Relaxed structures from a DFT study of Al(N(CH3)2)F adsorbed on Al-terminated RuAl(100)

They can include metastable forms and reference structures, such as a clean host or a free molecule. Learned potentials proposed many of the starting structures, and made any amorphous part.

A slab (Al49C2FH6NRu36), relaxed in rev-vdW-DF2 with the first 48 atoms held:
95
Lattice="10.7907 0 0 -4.1503 9.9606 0 0 0 25" pbc="T T F"
Al 0 0 6
Al 4.15 0.83 6
Al 8.3 1.66 6
Al 1.66 2.49 6
Al 5.81 3.32 6
Al -0.83 4.15 6
Al 3.32 4.98 6
Al 7.471 5.81 6
Al 0.83 6.64 6
Al 4.98 7.471 6
Al -1.66 8.3 6
Al 2.49 9.131 6
Ru 2.075 0.415 7.496
Ru 6.225 1.245 7.496
Ru -0.415 2.075 7.496
Ru 3.735 2.905 7.496
Ru 7.886 3.735 7.496
Ru 1.245 4.565 7.496
Ru 5.395 5.395 7.496
Ru -1.245 6.225 7.496
Ru 2.905 7.056 7.496
Ru 7.055 7.886 7.496
Ru 0.415 8.716 7.496
Ru 4.565 9.546 7.496
Al 0 0 8.993
Al 4.15 0.83 8.993
Al 8.3 1.66 8.993
Al 1.66 2.49 8.993
Al 5.81 3.32 8.993
Al -0.83 4.15 8.993
Al 3.32 4.98 8.993
Al 7.471 5.81 8.993
Al 0.83 6.64 8.993
Al 4.98 7.471 8.993
Al -1.66 8.3 8.993
Al 2.49 9.131 8.993
Ru 2.075 0.415 10.489
Ru 6.225 1.245 10.489
Ru -0.415 2.075 10.489
Ru 3.735 2.905 10.489
Ru 7.886 3.735 10.489
Ru 1.245 4.565 10.489
Ru 5.395 5.395 10.489
Ru -1.245 6.225 10.489
Ru 2.905 7.056 10.489
Ru 7.055 7.886 10.489
Ru 0.415 8.716 10.489
Ru 4.565 9.546 10.489
Al 10.786 -0.001 11.976
Al 4.16 0.832 11.964
Al 8.3 1.674 12.002
Al 1.647 2.486 11.969
Al 5.837 3.32 11.979
Al -0.843 4.144 11.995
Al 3.314 4.978 11.953
Al 7.482 5.786 11.99
Al 0.818 6.636 11.966
Al 4.981 7.493 11.963
Al -1.664 8.292 11.968
Al 2.495 9.142 11.97
Ru 2.085 0.405 13.52
Ru 6.24 1.26 13.538
Ru -0.431 2.074 13.549
Ru 3.734 2.906 13.506
Ru 1.256 4.568 13.522
Ru 5.392 5.408 13.468
Ru -1.262 6.211 13.535
Ru 2.902 7.056 13.508
Ru 7.056 7.869 13.534
Ru 0.412 8.716 13.509
Ru 7.912 3.72 13.646
Ru 4.562 9.558 13.554
Al 0.01 -0.001 14.778
Al 4.163 0.833 14.777
Al 1.655 2.483 14.771
Al 5.769 3.362 14.805
Al 3.339 4.987 14.778
Al 0.821 6.644 14.774
Al 4.972 7.462 14.785
Al -1.654 8.281 14.794
Al 2.48 9.129 14.78
Al -0.74 4.167 14.89
Al 7.414 5.826 14.909
Al 8.302 1.61 14.997
Al 7.915 3.887 16.716
F -1.009 4.18 16.723
N 8.2 1.905 16.989
H 6.102 1.609 17.211
H -0.477 1.928 17.258
H 7.099 0.179 17.598
C 7.047 1.284 17.67
C 9.417 1.513 17.732
H 9.507 0.41 17.752
H 7.031 1.563 18.739
H 9.374 1.871 18.776

A slab (Al49C2FH6NRu36), relaxed in rev-vdW-DF2 with the first 48 atoms held:
95
Lattice="10.7907 0 0 -4.1503 9.9606 0 0 0 25" pbc="T T F"
Al 0 0 6
Al 4.15 0.83 6
Al 8.3 1.66 6
Al 1.66 2.49 6
Al 5.81 3.32 6
Al -0.83 4.15 6
Al 3.32 4.98 6
Al 7.471 5.81 6
Al 0.83 6.64 6
Al 4.98 7.471 6
Al -1.66 8.3 6
Al 2.49 9.131 6
Ru 2.075 0.415 7.496
Ru 6.225 1.245 7.496
Ru -0.415 2.075 7.496
Ru 3.735 2.905 7.496
Ru 7.886 3.735 7.496
Ru 1.245 4.565 7.496
Ru 5.395 5.395 7.496
Ru -1.245 6.225 7.496
Ru 2.905 7.056 7.496
Ru 7.055 7.886 7.496
Ru 0.415 8.716 7.496
Ru 4.565 9.546 7.496
Al 0 0 8.993
Al 4.15 0.83 8.993
Al 8.3 1.66 8.993
Al 1.66 2.49 8.993
Al 5.81 3.32 8.993
Al -0.83 4.15 8.993
Al 3.32 4.98 8.993
Al 7.471 5.81 8.993
Al 0.83 6.64 8.993
Al 4.98 7.471 8.993
Al -1.66 8.3 8.993
Al 2.49 9.131 8.993
Ru 2.075 0.415 10.489
Ru 6.225 1.245 10.489
Ru -0.415 2.075 10.489
Ru 3.735 2.905 10.489
Ru 7.886 3.735 10.489
Ru 1.245 4.565 10.489
Ru 5.395 5.395 10.489
Ru -1.245 6.225 10.489
Ru 2.905 7.056 10.489
Ru 7.055 7.886 10.489
Ru 0.415 8.716 10.489
Ru 4.565 9.546 10.489
Al 4.151 0.817 11.966
Al 8.299 1.669 11.964
Al 1.66 2.484 11.953
Al 5.818 3.329 11.97
Al -0.841 4.174 11.979
Al 3.342 4.99 11.963
Al 7.484 5.816 12.002
Al 0.804 6.642 11.991
Al 4.981 7.466 11.976
Al -1.661 8.286 11.995
Al 2.484 9.123 11.968
Al 6.641 9.946 11.969
Ru 2.073 0.427 13.521
Ru 6.227 1.243 13.509
Ru -0.414 2.073 13.505
Ru 3.737 2.902 13.508
Ru 7.893 3.755 13.537
Ru 1.258 4.567 13.468
Ru 2.89 7.049 13.536
Ru 7.061 7.869 13.55
Ru 0.408 8.694 13.535
Ru 4.553 9.55 13.52
Ru 5.41 5.397 13.555
Ru -1.268 6.244 13.647
Al 4.157 0.822 14.774
Al 8.299 1.673 14.777
Al 1.658 2.51 14.778
Al 5.812 3.31 14.78
Al -0.776 4.128 14.8
Al 3.317 4.969 14.785
Al 4.976 7.48 14.779
Al 2.47 9.129 14.794
Al 6.636 9.952 14.771
Al 0.867 6.594 14.913
Al -1.68 8.391 14.889
Al 7.428 5.792 14.999
Al -1.109 6.322 16.719
F -1.567 8.154 16.725
N 7.747 5.81 16.992
H 8.288 3.76 17.205
H 6.949 7.766 17.268
H 6.584 4.122 17.596
C 7.623 4.503 17.668
C 6.915 6.777 17.74
H 5.863 6.432 17.76
H 7.887 4.59 18.737
H 7.263 6.874 18.785

A slab (Al49C2FH6NRu36), relaxed in rev-vdW-DF2 with the first 48 atoms held:
95
Lattice="10.7907 0 0 -4.1503 9.9606 0 0 0 25" pbc="T T F"
Al 0 0 6
Al 4.15 0.83 6
Al 8.3 1.66 6
Al 1.66 2.49 6
Al 5.81 3.32 6
Al -0.83 4.15 6
Al 3.32 4.98 6
Al 7.471 5.81 6
Al 0.83 6.64 6
Al 4.98 7.471 6
Al -1.66 8.3 6
Al 2.49 9.131 6
Ru 2.075 0.415 7.496
Ru 6.225 1.245 7.496
Ru -0.415 2.075 7.496
Ru 3.735 2.905 7.496
Ru 7.886 3.735 7.496
Ru 1.245 4.565 7.496
Ru 5.395 5.395 7.496
Ru -1.245 6.225 7.496
Ru 2.905 7.056 7.496
Ru 7.055 7.886 7.496
Ru 0.415 8.716 7.496
Ru 4.565 9.546 7.496
Al 0 0 8.993
Al 4.15 0.83 8.993
Al 8.3 1.66 8.993
Al 1.66 2.49 8.993
Al 5.81 3.32 8.993
Al -0.83 4.15 8.993
Al 3.32 4.98 8.993
Al 7.471 5.81 8.993
Al 0.83 6.64 8.993
Al 4.98 7.471 8.993
Al -1.66 8.3 8.993
Al 2.49 9.131 8.993
Ru 2.075 0.415 10.489
Ru 6.225 1.245 10.489
Ru -0.415 2.075 10.489
Ru 3.735 2.905 10.489
Ru 7.886 3.735 10.489
Ru 1.245 4.565 10.489
Ru 5.395 5.395 10.489
Ru -1.245 6.225 10.489
Ru 2.905 7.056 10.489
Ru 7.055 7.886 10.489
Ru 0.415 8.716 10.489
Ru 4.565 9.546 10.489
Al 2.494 9.116 11.945
Al 4.149 0.831 11.952
Al 8.299 1.686 11.953
Al 1.659 2.488 11.95
Al 5.808 3.346 11.993
Al -0.847 4.151 11.954
Al 3.349 4.982 11.983
Al 7.447 5.811 12.01
Al 0.83 6.644 11.953
Al 4.994 7.447 11.994
Al -1.662 8.294 11.96
Al -4.146 9.95 11.957
Ru 2.078 0.418 13.5
Ru 6.232 1.217 13.491
Ru -0.417 2.073 13.519
Ru 3.74 2.912 13.514
Ru 7.864 3.774 13.536
Ru 1.227 4.558 13.483
Ru -1.231 6.229 13.53
Ru 2.921 7.04 13.508
Ru 7.057 7.857 13.543
Ru 0.429 8.718 13.512
Ru 4.559 9.576 13.489
Ru 5.401 5.398 14.089
Al 4.142 0.827 14.773
Al 8.3 1.692 14.765
Al 1.662 2.481 14.773
Al 5.839 3.136 14.844
Al -0.826 4.135 14.764
Al 3.147 4.939 14.833
Al 0.838 6.648 14.773
Al 4.943 7.657 14.845
Al -1.643 8.324 14.762
Al 2.492 9.109 14.776
Al -4.137 9.953 14.763
Al 7.693 5.864 15.028
Al 5.511 5.423 16.498
N 7.334 5.796 17.044
H 7.843 3.746 17.283
H 6.997 7.881 17.276
C 8.011 4.712 17.782
H -1.687 4.892 17.82
C 7.532 7.062 17.778
H -2.184 7.327 17.812
F 4.545 5.22 17.865
H 7.636 4.647 18.818
H 7.163 6.977 18.814

A slab (Al49C2FH6NRu36), relaxed in rev-vdW-DF2 with the first 48 atoms held:
95
Lattice="10.7907 0 0 -4.1503 9.9606 0 0 0 25" pbc="T T F"
Al 0 0 6
Al 4.15 0.83 6
Al 8.3 1.66 6
Al 1.66 2.49 6
Al 5.81 3.32 6
Al -0.83 4.15 6
Al 3.32 4.98 6
Al 7.471 5.81 6
Al 0.83 6.64 6
Al 4.98 7.471 6
Al -1.66 8.3 6
Al 2.49 9.131 6
Ru 2.075 0.415 7.496
Ru 6.225 1.245 7.496
Ru -0.415 2.075 7.496
Ru 3.735 2.905 7.496
Ru 7.886 3.735 7.496
Ru 1.245 4.565 7.496
Ru 5.395 5.395 7.496
Ru -1.245 6.225 7.496
Ru 2.905 7.056 7.496
Ru 7.055 7.886 7.496
Ru 0.415 8.716 7.496
Ru 4.565 9.546 7.496
Al 0 0 8.993
Al 4.15 0.83 8.993
Al 8.3 1.66 8.993
Al 1.66 2.49 8.993
Al 5.81 3.32 8.993
Al -0.83 4.15 8.993
Al 3.32 4.98 8.993
Al 7.471 5.81 8.993
Al 0.83 6.64 8.993
Al 4.98 7.471 8.993
Al -1.66 8.3 8.993
Al 2.49 9.131 8.993
Ru 2.075 0.415 10.489
Ru 6.225 1.245 10.489
Ru -0.415 2.075 10.489
Ru 3.735 2.905 10.489
Ru 7.886 3.735 10.489
Ru 1.245 4.565 10.489
Ru 5.395 5.395 10.489
Ru -1.245 6.225 10.489
Ru 2.905 7.056 10.489
Ru 7.055 7.886 10.489
Ru 0.415 8.716 10.489
Ru 4.565 9.546 10.489
Al 0.015 0.003 11.945
Al 4.159 0.803 11.983
Al 8.299 1.661 11.952
Al 1.657 2.489 11.953
Al 5.812 3.322 11.95
Al -0.825 4.155 11.96
Al 3.313 4.996 11.954
Al 7.482 5.81 11.957
Al 0.821 6.662 12.01
Al 4.956 7.463 11.953
Al -1.634 8.297 11.994
Al 2.466 9.123 11.993
Ru 2.096 0.407 13.508
Ru 6.221 1.238 13.514
Ru -0.412 2.061 13.512
Ru 3.735 2.924 13.483
Ru 7.884 3.731 13.5
Ru 1.248 4.55 13.53
Ru 5.397 5.398 13.519
Ru -1.218 6.235 13.543
Ru 2.862 7.061 13.536
Ru 7.025 7.879 13.489
Ru 4.594 9.55 13.492
Ru 0.415 8.709 14.089
Al 0.021 0.007 14.776
Al 4.122 1.006 14.833
Al 8.3 1.669 14.773
Al 1.656 2.48 14.773
Al 5.819 3.322 14.773
Al -0.846 4.126 14.762
Al 3.336 4.983 14.764
Al 7.483 5.801 14.763
Al 4.951 7.458 14.765
Al -1.847 8.263 14.845
Al 2.671 9.175 14.844
Al 0.868 6.415 15.028
Al 0.433 8.597 16.499
N 0.793 6.77 17.044
H -1.26 6.27 17.273
H 2.879 7.097 17.285
H -0.122 5.003 17.811
H 2.314 5.488 17.815
C -0.297 6.096 17.776
C 2.054 6.564 17.782
F 0.254 9.567 17.866
H -0.364 6.468 18.813
H 1.967 6.93 18.819

A slab (Al49C2FH6NRu36), relaxed in rev-vdW-DF2 with the first 48 atoms held:
95
Lattice="10.7907 0 0 -4.1503 9.9606 0 0 0 25" pbc="T T F"
Al 0 0 6
Al 4.15 0.83 6
Al 8.3 1.66 6
Al 1.66 2.49 6
Al 5.81 3.32 6
Al -0.83 4.15 6
Al 3.32 4.98 6
Al 7.471 5.81 6
Al 0.83 6.64 6
Al 4.98 7.471 6
Al -1.66 8.3 6
Al 2.49 9.131 6
Ru 2.075 0.415 7.496
Ru 6.225 1.245 7.496
Ru -0.415 2.075 7.496
Ru 3.735 2.905 7.496
Ru 7.886 3.735 7.496
Ru 1.245 4.565 7.496
Ru 5.395 5.395 7.496
Ru -1.245 6.225 7.496
Ru 2.905 7.056 7.496
Ru 7.055 7.886 7.496
Ru 0.415 8.716 7.496
Ru 4.565 9.546 7.496
Al 0 0 8.993
Al 4.15 0.83 8.993
Al 8.3 1.66 8.993
Al 1.66 2.49 8.993
Al 5.81 3.32 8.993
Al -0.83 4.15 8.993
Al 3.32 4.98 8.993
Al 7.471 5.81 8.993
Al 0.83 6.64 8.993
Al 4.98 7.471 8.993
Al -1.66 8.3 8.993
Al 2.49 9.131 8.993
Ru 2.075 0.415 10.489
Ru 6.225 1.245 10.489
Ru -0.415 2.075 10.489
Ru 3.735 2.905 10.489
Ru 7.886 3.735 10.489
Ru 1.245 4.565 10.489
Ru 5.395 5.395 10.489
Ru -1.245 6.225 10.489
Ru 2.905 7.056 10.489
Ru 7.055 7.886 10.489
Ru 0.415 8.716 10.489
Ru 4.565 9.546 10.489
Al 8.282 1.657 11.945
Al 4.144 0.857 11.999
Al 1.688 2.498 12.011
Al 5.775 3.315 11.985
Al -0.81 4.162 11.958
Al 3.326 4.953 12.006
Al 7.468 5.812 11.957
Al 0.836 6.639 11.967
Al 4.975 7.469 11.961
Al -1.652 8.305 11.963
Al 2.486 9.12 11.964
Al -4.137 9.958 11.957
Ru 2.095 0.424 13.524
Ru 6.22 1.234 13.509
Ru -0.449 2.068 13.467
Ru 7.901 3.739 13.495
Ru 1.277 4.566 13.534
Ru 5.389 5.401 13.514
Ru -1.246 6.227 13.521
Ru 2.909 7.049 13.54
Ru 7.063 7.89 13.503
Ru 0.415 8.714 13.535
Ru 4.57 9.552 13.507
Ru 3.711 2.903 13.817
Al 0.01 0.002 14.768
Al 8.283 1.657 14.773
Al 5.89 3.332 14.763
Al -0.811 4.152 14.765
Al 7.462 5.814 14.767
Al 0.825 6.633 14.78
Al 4.998 7.486 14.772
Al -1.667 8.308 14.786
Al 2.508 9.127 14.779
Al 4.217 0.725 14.927
Al 1.42 2.436 14.941
Al 3.357 5.112 14.988
Al 3.348 2.829 16.378
F 4.202 1.294 16.85
N 3.487 4.645 17.049
H 5.612 4.725 17.178
H 1.397 4.76 17.386
C 4.724 5.087 17.718
C 2.33 5.137 17.827
H 2.311 6.243 17.819
H 4.782 6.191 17.75
H 4.764 4.71 18.756
H 2.385 4.799 18.877
